Relaxed surfaces of O9Ti4Li2 (P-3c1)

Miller indices refer to the conventional cell with roughly a = 5.1 Å, c = 13.8 Å. A slab's termination, or an adsorbate's site, needn't be the most stable one. Unless it was free, the lattice is the bulk crystal's, which may come from another functional.

A (0001) slab (4 Li, 18 O and 8 Ti atoms), relaxed in r2SCAN:
30
Lattice="5.0608 0 0 -2.5304 4.3828 0 0 0 27.7442" pbc="T T F"
Li 2.53 1.461 7.76
O 0.696 1.516 8.217
O -1.566 3.022 8.217
O 0.87 4.227 8.217
Ti 0 0 8.969
Ti 0 2.922 9.259
O 1.57 0.002 10.389
O 4.274 1.359 10.389
O 1.747 3.022 10.389
Ti 2.53 1.461 11.462
Ti 0 0 11.859
O 3.393 0.186 12.582
O 0.995 1.352 12.582
O 3.203 2.845 12.582
Li 0 2.922 13.434
Li 2.53 1.461 14.31
O -0.673 1.538 15.162
O 1.535 3.031 15.162
O -0.862 4.197 15.162
Ti 0 0 15.885
Ti 0 2.922 16.282
O 0.783 1.361 17.355
O -1.743 3.024 17.355
O 0.96 4.38 17.355
Ti 2.53 1.461 18.486
Ti 0 0 18.775
O 1.661 0.155 19.527
O 4.096 1.36 19.527
O 1.835 2.867 19.527
Li 0 2.922 19.984

A (11-22) slab (20 Li, 90 O and 40 Ti atoms), relaxed in r2SCAN:
150
Lattice="8.7656 0 0 0 14.8012 0 0 0 27.5782" pbc="T T F"
O 3.102 6.604 7.296
O 6 7.521 7.633
O 0.261 4.53 8.033
Li 1.577 5.815 8.03
O 4.389 1.802 8.228
O 1.516 14.275 8.197
O 7.49 1.765 8.28
Ti 4.237 7.233 8.348
O 1.358 1.88 8.479
Li 1.934 12.464 8.474
Li 5.713 13.106 8.569
Ti 0.008 0.362 8.718
Ti 2.914 0.833 8.709
O 3.026 10.912 8.837
O 0.422 11.175 8.752
O 5.85 11.275 8.897
Ti 8.742 3.238 9.044
Ti 7.119 7.861 9.008
O 7.433 13.932 9.141
O 4.017 14.001 9.057
Ti 5.887 2.223 9.325
Ti 1.459 9.995 9.405
O 3.205 8.434 9.534
O 0.068 8.514 9.639
Ti 4.605 10.304 9.575
O 4.276 6.116 9.84
Li 7.614 11.577 9.801
O 7.386 6.331 9.864
O 5.794 8.687 9.946
O 7.069 3.526 9.988
O 1.636 6.158 10.061
Li 2.955 4.417 10.406
O 4.583 3.264 10.505
Li 5.904 5.061 10.466
O 0.029 0.774 10.555
O 5.734 0.919 10.632
O 2.961 0.985 10.61
O 1.184 3.339 10.614
Ti 4.238 14.114 10.848
Ti 0.146 6.633 10.968
Ti 3.1 7.088 10.966
Ti 7.277 14.274 11.016
O 1.451 10.357 11.207
O 5.78 13.175 11.197
O 4.641 10.471 11.404
O 7.352 10.317 11.509
O 8.459 12.979 11.491
Ti 1.308 1.874 11.625
O 2.961 13.082 11.606
Ti 4.331 2.1 11.853
Ti 5.959 9.146 11.887
Ti 0.104 9.387 12.004
O 3.121 5.467 12.131
O 1.404 7.773 12.083
O 7.513 7.812 12.176
O 8.644 5.421 12.281
O 4.433 7.738 12.307
Li 7.28 3.567 12.399
Li 2.924 10.991 12.412
O 5.984 5.382 12.469
O 2.767 2.58 12.688
Li 5.749 11.807 12.672
O 4.294 0.176 12.827
O 0.086 2.424 12.911
Li 1.53 4.425 12.885
O 7.328 0.022 13.025
O 5.701 2.39 13.036
O 1.284 0.034 13.078
Ti 4.416 5.864 13.322
Ti 8.749 13.202 13.272
Ti 2.814 13.674 13.349
Ti 7.338 6.209 13.498
O 5.802 9.634 13.66
O 1.504 12.315 13.691
O 0.255 9.557 13.761
O 4.128 12.259 13.817
O 2.879 9.501 13.887
O 7.347 12.182 13.918
Ti 5.81 0.805 14.08
Ti 1.569 8.141 14.23
Ti 8.732 1.15 14.257
Ti 4.399 8.614 14.306
O 7.447 4.625 14.543
O 3.098 6.98 14.5
O 5.82 6.993 14.553
Li 2.853 2.59 14.693
O 4.297 4.591 14.667
O 0.089 6.839 14.752
O 1.616 4.434 14.89
Li 7.4 10.009 14.906
O 7.164 1.632 15.109
Li 5.868 3.447 15.179
Li 1.459 10.825 15.166
O 4.504 1.594 15.297
O 8.716 14.078 15.271
O 1.262 1.548 15.448
O 5.636 14.003 15.402
O 2.979 14.042 15.495
Ti 4.279 12.428 15.574
Ti 0.052 4.914 15.725
Ti 7.19 12.67 15.691
Ti 3.075 5.141 15.953
O 1.422 8.733 15.972
O 4.69 8.837 16.087
O 5.797 11.499 16.069
O 8.508 11.345 16.175
O 7.369 8.641 16.381
O 2.932 11.459 16.371
Ti 4.237 0.381 16.61
Ti 5.872 7.541 16.562
Ti 1.283 14.728 16.612
Ti 0.145 7.702 16.73
O 7.414 6.096 16.946
O 3.199 3.676 16.964
O 1.422 6.029 16.969
O 4.353 6.24 17.023
Li 7.244 1.954 17.112
O 8.565 3.75 17.073
Li 1.427 2.597 17.172
O 2.747 0.856 17.518
O 6.08 3.489 17.59
O 7.355 13.128 17.633
O 5.763 0.684 17.714
O 0.107 0.898 17.738
Li 5.535 10.238 17.777
O 4.315 13.302 17.939
Ti 8.543 11.512 18.003
O 1.178 13.382 18.044
Ti 2.924 11.821 18.173
Ti 7.261 4.791 18.254
O 5.716 7.883 18.437
Ti 4.407 3.776 18.534
O 0.366 7.815 18.521
Ti 6.029 13.955 18.57
O 7.298 10.541 18.681
O 1.357 10.904 18.742
O 3.961 10.641 18.826
Ti 1.469 6.181 18.87
Ti 4.375 6.653 18.86
Li 7.436 8.71 19.01
O 3.025 5.135 19.099
Li 2.448 9.352 19.105
Ti 0.146 14.583 19.23
O 5.658 5.249 19.298
O 8.76 5.213 19.35
O 2.866 7.54 19.381
Li 2.806 1.2 19.548
O 4.122 2.484 19.546
O 7.148 14.295 19.945
O 1.28 0.41 20.283

A (11-20) slab (20 Li, 90 O and 40 Ti atoms), relaxed in r2SCAN with the first 48 atoms held:
150
Lattice="8.7656 0 0 0 13.9092 0 0 0 28.1599" pbc="T T F"
O 1.538 1.29 12.223
O 7.227 5.665 12.223
O 1.356 10.432 12.332
O 7.41 10.432 12.332
O 4.197 1.29 12.411
O 4.569 5.665 12.411
O 7.413 1.29 12.545
O 1.353 5.665 12.545
O 4.383 10.432 12.514
O 0 3.477 13.115
O 3.03 8.245 13.085
O 5.735 12.619 13.085
O 8.58 8.245 13.219
O 0.186 12.619 13.219
O 3.027 3.477 13.297
O 5.739 3.477 13.297
O 5.921 8.245 13.406
O 2.844 12.619 13.406
Li 1.461 0.432 14.08
Ti 4.383 2.015 14.08
Ti 7.305 2.411 14.08
Ti 1.461 4.543 14.08
Ti 4.383 4.94 14.08
Li 7.305 6.522 14.08
Li 1.461 7.387 14.08
Ti 4.383 8.969 14.08
Ti 7.305 9.366 14.08
Ti 1.461 11.498 14.08
Ti 4.383 11.894 14.08
Li 7.305 13.477 14.08
O 5.921 1.29 14.754
O 2.844 5.665 14.754
O 8.58 1.29 14.941
O 0.186 5.665 14.941
O 3.027 10.432 14.863
O 5.739 10.432 14.863
O 0 10.432 15.045
O 3.03 1.29 15.075
O 5.735 5.665 15.075
O 4.383 3.477 15.646
O 7.413 8.245 15.615
O 1.353 12.619 15.615
O 4.197 8.245 15.749
O 4.569 12.619 15.749
O 1.356 3.477 15.828
O 7.41 3.477 15.828
O 1.538 8.245 15.937
O 7.227 12.619 15.937
O 4.143 0.728 7.647
O 4.622 6.227 7.647
O 2.915 8.431 8.118
O 6.136 8.591 8.118
O 2.63 12.272 8.118
O 5.851 12.433 8.118
O 5.718 3.438 8.308
O 0 3.477 8.297
O 3.048 3.517 8.308
Ti 4.41 7.851 8.6
Ti 4.356 13.013 8.6
Ti 4.366 2.032 8.792
Ti 4.4 4.923 8.792
Ti 7.282 2.698 9.116
Ti 1.483 4.257 9.116
Li 1.715 7.28 9.237
Li 7.05 13.584 9.237
Ti 7.037 9.545 9.326
Ti 1.729 11.319 9.326
Li 1.426 0.422 9.47
O 5.955 1.261 9.519
O 2.811 5.693 9.519
Li 7.34 6.533 9.47
O 0 10.432 9.704
O 8.515 1.29 9.857
O 0.251 5.665 9.857
O 3.045 1.304 9.997
O 5.72 5.651 9.997
O 5.74 10.369 10.117
O 3.025 10.495 10.117
O 7.504 8.211 10.516
O 1.262 12.653 10.516
O 4.267 8.025 10.555
O 4.498 12.839 10.555
O 4.383 3.477 10.686
O 1.369 3.46 10.779
O 7.396 3.494 10.779
O 1.582 8.202 10.895
O 7.184 12.661 10.895
Ti 3.167 9.197 11.425
Ti 5.598 11.667 11.425
Li 5.837 0.558 11.48
Ti 3.024 2.395 11.516
Ti 5.741 4.559 11.516
Li 2.928 6.397 11.48
Ti 0.013 1.974 11.557
Ti 8.752 4.981 11.557
Li 5.87 7.384 11.62
Ti 0.126 8.993 11.617
Ti 8.639 11.871 11.617
Li 2.895 13.48 11.62
Li 5.87 0.429 16.54
Ti 0.126 2.039 16.543
Ti 8.639 4.916 16.543
Li 2.895 6.525 16.54
Ti 0.013 8.928 16.603
Ti 3.024 9.35 16.644
Ti 5.741 11.514 16.644
Ti 8.752 11.935 16.603
Ti 3.167 2.242 16.735
Ti 5.598 4.713 16.735
Li 5.837 7.513 16.68
Li 2.928 13.351 16.68
O 1.582 1.248 17.265
O 7.184 5.707 17.265
O 1.369 10.415 17.381
O 7.396 10.449 17.381
O 4.383 10.432 17.474
O 4.267 1.07 17.605
O 7.504 1.257 17.644
O 1.262 5.698 17.644
O 4.498 5.885 17.605
O 5.74 3.415 18.043
O 3.025 3.54 18.043
O 3.045 8.258 18.163
O 5.72 12.605 18.163
O 8.515 8.244 18.303
O 0.251 12.619 18.303
O 0 3.477 18.456
O 5.955 8.216 18.641
O 2.811 12.648 18.641
Li 1.426 7.376 18.69
Li 7.34 13.487 18.69
Ti 7.037 2.59 18.834
Ti 1.729 4.364 18.834
Li 1.715 0.325 18.923
Li 7.05 6.63 18.923
Ti 7.282 9.652 19.044
Ti 1.483 11.211 19.044
Ti 4.366 8.986 19.368
Ti 4.4 11.877 19.368
Ti 4.41 0.896 19.56
Ti 4.356 6.058 19.56
O 0 10.432 19.863
O 5.718 10.392 19.852
O 3.048 10.472 19.852
O 2.915 1.477 20.042
O 6.136 1.637 20.042
O 2.63 5.318 20.042
O 5.851 5.478 20.042
O 4.143 7.682 20.513
O 4.622 13.182 20.513

A (01-12) slab (12 Li, 54 O and 24 Ti atoms), relaxed in r2SCAN with the first 34 atoms held:
90
Lattice="5.0608 0 0 0 16.4408 0 0 0 26.7368" pbc="T T F"
Ti 2.53 2.819 11.465
Ti 0 11.039 11.465
Ti 0 5.401 11.564
Ti 2.53 13.622 11.564
O 0.995 1.813 11.971
O 0.861 7.03 12.045
O 1.535 10.033 11.971
O 1.669 15.25 12.045
O 1.748 4.556 12.221
O 0.783 12.776 12.221
Ti 2.53 6.516 12.589
Ti 0 14.736 12.589
Li 2.53 0.413 12.981
Li 0 8.633 12.981
O 3.204 2.608 13.233
O 4.387 10.828 13.233
O 4.096 5.279 13.368
O 3.495 13.499 13.368
O 3.204 7.949 13.504
O 4.387 16.17 13.504
Li 0 1.924 13.756
Li 2.53 10.144 13.756
Ti 2.53 4.041 14.148
Ti 0 12.262 14.148
O 1.748 6.002 14.516
O 0.783 14.222 14.516
O 0.861 3.527 14.692
O 1.669 11.748 14.692
O 1.535 0.524 14.766
O 0.995 8.745 14.766
Ti 0 5.156 15.173
Ti 2.53 13.376 15.173
Ti 2.53 7.738 15.272
Ti 0 15.959 15.272
O 0.997 3.97 7.345
O 1.534 12.19 7.345
Ti 2.539 3.375 8.159
Ti 5.053 11.596 8.159
O 3.357 4.949 8.356
O 4.234 13.169 8.356
O 4.096 2.463 8.536
O 3.495 10.684 8.536
Ti 5.04 4.254 8.857
Ti 2.551 12.474 8.857
Li 2.424 6.537 9.443
Li 0.106 14.758 9.443
O 0.652 0.194 9.589
O 1.879 8.414 9.589
O 1.527 3.039 9.676
O 1.003 11.26 9.676
O 0.667 5.686 9.759
O 1.864 13.906 9.759
Ti 0.017 1.611 10.305
Ti 2.514 9.831 10.305
Li 0.189 7.874 10.352
Li 2.341 16.094 10.352
O 4.257 3.78 10.795
O 3.334 12 10.795
O 3.373 1.218 10.912
O 4.218 9.438 10.912
O 3.541 6.463 11.075
O 4.051 14.684 11.075
O 3.541 4.094 15.662
O 4.051 12.314 15.662
O 4.218 1.119 15.825
O 3.373 9.34 15.825
O 4.257 6.777 15.942
O 3.334 14.998 15.942
Ti 2.514 0.726 16.432
Li 0.189 2.683 16.385
Ti 0.017 8.946 16.432
Li 2.341 10.904 16.385
O 0.667 4.872 16.978
O 1.864 13.092 16.978
O 1.879 2.143 17.148
O 1.527 7.518 17.06
O 0.652 10.364 17.148
O 1.003 15.738 17.06
Li 2.424 4.02 17.294
Li 0.106 12.24 17.294
Ti 5.04 6.303 17.88
Ti 2.551 14.524 17.88
O 4.096 8.094 18.201
O 3.495 16.314 18.201
O 3.357 5.608 18.381
O 4.234 13.829 18.381
Ti 2.539 7.182 18.577
Ti 5.053 15.402 18.577
O 0.997 6.587 19.391
O 1.534 14.808 19.391

A (11-21) slab (20 Li, 90 O and 40 Ti atoms), relaxed in r2SCAN with the first 54 atoms held:
150
Lattice="8.7656 0 0 4.3828 14.1375 0 0 0 27.0787" pbc="T T F"
Ti 8.766 0.171 11.41
O 8.766 8.732 11.377
Ti 2.922 0.561 11.481
O 7.413 6.478 11.546
O 4.197 6.454 11.678
Ti 5.844 2.658 11.863
Ti 8.766 3.048 11.934
O 10.304 6.42 11.863
O 5.921 13.474 11.944
O 8.58 13.441 12.128
Li 2.922 4.605 12.217
O 10.118 10.782 12.329
O 11.796 13.417 12.26
Li 5.844 5.456 12.372
O 4.569 10.758 12.461
O 7.227 10.724 12.646
O 7.227 3.641 12.727
Ti 8.766 7.013 12.655
Ti 2.922 7.403 12.726
O 4.569 3.607 12.911
O 1.353 3.583 13.043
Ti 5.844 9.501 13.108
O 8.766 1.329 13.213
Ti 8.766 9.891 13.179
O 3.027 1.297 13.392
O 5.739 1.297 13.392
Li 11.687 11.447 13.462
Li 5.844 12.298 13.617
O 7.41 8.312 13.687
O 10.122 8.312 13.687
O 4.383 8.279 13.866
Ti 8.766 13.855 13.9
Ti 7.305 0.108 13.971
O 3.03 6.025 14.036
O 8.58 6.001 14.168
Ti 1.461 2.205 14.353
Ti 4.383 2.595 14.424
O 5.921 5.968 14.352
O 10.304 13.022 14.433
O 4.197 12.988 14.618
Li 7.305 4.152 14.707
O 7.413 12.964 14.75
O 5.735 10.329 14.819
Li 10.226 5.003 14.862
O 8.951 10.305 14.951
Ti 4.383 6.56 15.145
O 11.61 10.271 15.135
O 2.844 3.188 15.216
Ti 7.305 6.95 15.216
O 8.951 3.154 15.401
O 5.735 3.13 15.533
Ti 10.226 9.048 15.597
O 4.383 0.876 15.702
Ti 4.383 9.438 15.668
O 8.356 6.556 6.64
O 2.425 7.416 6.912
O 4.338 9.939 6.893
O 7.33 11.357 7.261
Li 6.917 7.372 7.448
Ti 9.756 6.332 7.531
O 4.729 12.693 7.51
Ti 3.033 8.926 7.63
Ti 5.503 11.198 7.7
O 10.093 4.54 8.018
O 10.237 9.791 8.152
O 8.87 1.964 8.35
Ti 8.474 10.441 8.319
Li 1.08 0.023 8.503
O 3.19 2.45 8.458
O 7.512 8.95 8.63
O 5.94 0.006 8.741
O 5.791 2.498 8.682
Li 11.848 12.617 8.747
O 4.093 5.632 8.876
Ti 4.399 1.023 9.029
Ti 7.26 1.395 9.06
Ti 1.397 3.12 9.112
O 3.992 8.468 9.144
O 6.403 6.718 9.252
O 9.227 6.905 9.268
Ti 4.252 3.887 9.419
O 5.549 10.996 9.581
O 7.433 14.072 9.635
O 12.743 13.954 9.705
O 8.776 11.12 9.95
Ti 4.72 6.962 9.961
Li 7.248 5.016 10.099
Ti 7.798 7.736 10.051
O 11.628 11.12 10.09
Li 10.174 5.509 10.26
O 2.738 4.002 10.383
O 8.89 4.011 10.368
O 5.627 4.138 10.653
Ti 10.319 10.034 10.668
Ti 4.441 10.068 10.73
O 4.465 1.674 10.798
O 1.333 1.692 10.944
O 7.354 1.789 10.924
Li 7.13 11.803 10.894
O 5.676 8.733 11.253
O 2.84 8.847 11.35
Li 10.215 12.704 11.385
O 1.542 0.762 15.729
Li 7.316 11.042 15.694
O 7.472 0.875 15.826
O 3.05 7.916 16.134
O 5.795 7.82 16.155
Li 10.401 11.943 16.184
O 8.683 7.934 16.281
Ti 4.325 13.678 16.349
O 7.521 5.471 16.426
Ti 7.212 13.712 16.41
O 4.258 5.598 16.71
O 10.41 5.607 16.696
Li 2.975 4.099 16.818
Ti 5.351 1.873 17.028
Li 5.9 4.593 16.98
O 5.903 12.626 16.989
Ti 8.428 2.646 17.118
O 8.755 12.626 17.129
O 10.099 9.674 17.444
O 4.788 9.792 17.374
O 11.982 12.75 17.497
Ti 8.896 5.722 17.659
O 3.921 2.703 17.811
O 6.746 2.89 17.827
O 0.391 1.14 17.935
Ti 2.985 6.488 17.966
Ti 5.888 8.213 18.019
Ti 8.749 8.585 18.05
O 9.056 3.976 18.203
O 7.208 9.603 18.338
Li 5.683 11.129 18.332
O 5.636 0.659 18.448
O 7.357 7.11 18.396
O 9.959 7.159 18.62
Li 3.303 9.585 18.575
O 4.278 7.644 18.729
Ti 9.057 13.305 18.759
O 7.294 13.955 18.927
O 3.056 5.068 19.061
Ti 1.35 0.683 19.449
Ti 12.029 12.548 19.379
Ti 3.392 3.277 19.547
Li 6.232 2.236 19.63
O 4.037 11.052 19.569
O 10.201 12.389 19.818
O 1.958 2.193 20.167
O 4.427 13.807 20.186
O 4.793 3.052 20.438

A (10-12) slab (12 Li, 54 O and 24 Ti atoms), relaxed in r2SCAN:
90
Lattice="5.0608 0 0 0 16.4408 0 0 0 24.5963" pbc="T T F"
O 0.891 3.798 7.089
O 1.64 12.018 7.089
O 1.796 1.212 7.558
O 1.736 6.794 7.583
O 0.734 9.432 7.558
O 0.795 15.014 7.583
Li 2.427 4.75 7.778
Li 0.103 12.971 7.778
Ti 0.3 2.445 7.875
Ti 2.231 10.666 7.875
Ti 0.259 7.639 8.039
Ti 2.271 15.859 8.039
O 3.663 3.234 8.491
O 4.159 6.215 8.47
O 3.928 11.454 8.491
O 3.432 14.435 8.47
O 4.071 0.532 8.558
O 3.52 8.752 8.558
Ti 2.718 1.92 9.246
Ti 2.74 7.123 9.221
Ti 4.873 10.14 9.246
Ti 4.851 15.343 9.221
Li 0.003 4.712 9.48
Li 2.527 12.932 9.48
O 1.032 2.657 9.571
O 1.498 10.878 9.571
O 1.934 5.383 9.81
O 0.859 7.977 9.755
O 0.596 13.603 9.81
O 1.672 16.197 9.755
O 3.269 1.591 10.979
O 4.323 9.811 10.979
O 3.362 7.17 11.107
O 4.229 15.39 11.107
O 4.215 4.53 11.305
O 3.377 12.751 11.305
Li 0.077 2.377 11.36
Li 2.454 10.597 11.36
Ti 2.513 5.264 11.492
Ti 0.018 13.484 11.492
Ti 0.004 8.215 11.642
Ti 2.526 16.435 11.642
O 0.988 0.852 12.29
O 1.542 3.906 12.307
O 1.018 6.489 12.298
O 1.542 9.072 12.29
O 0.988 12.126 12.307
O 1.512 14.709 12.298
Ti 0.004 4.763 12.954
Ti 2.526 12.983 12.954
Ti 2.513 7.714 13.104
Ti 0.018 15.934 13.104
Li 2.454 2.381 13.236
Li 0.077 10.601 13.236
O 3.377 0.227 13.292
O 4.215 8.447 13.292
O 3.362 5.808 13.489
O 4.229 14.028 13.489
O 4.323 3.166 13.617
O 3.269 11.387 13.617
O 0.859 5.001 14.842
O 1.934 7.595 14.786
O 1.672 13.221 14.842
O 0.596 15.815 14.786
O 1.498 2.1 15.025
O 1.032 10.32 15.025
Li 2.527 0.045 15.116
Li 0.003 8.266 15.116
Ti 4.873 2.838 15.35
Ti 2.74 5.855 15.375
Ti 2.718 11.058 15.35
Ti 4.851 14.075 15.375
O 3.52 4.225 16.038
O 4.071 12.446 16.038
O 3.928 1.524 16.105
O 4.159 6.763 16.127
O 3.663 9.744 16.105
O 3.432 14.983 16.127
Ti 0.259 5.339 16.557
Ti 2.271 13.559 16.557
Ti 2.231 2.312 16.721
Ti 0.3 10.532 16.721
Li 0.103 0.007 16.818
Li 2.427 8.227 16.818
O 0.734 3.545 17.038
O 1.736 6.184 17.013
O 1.796 11.766 17.038
O 0.795 14.404 17.013
O 1.64 0.959 17.507
O 0.891 9.18 17.507
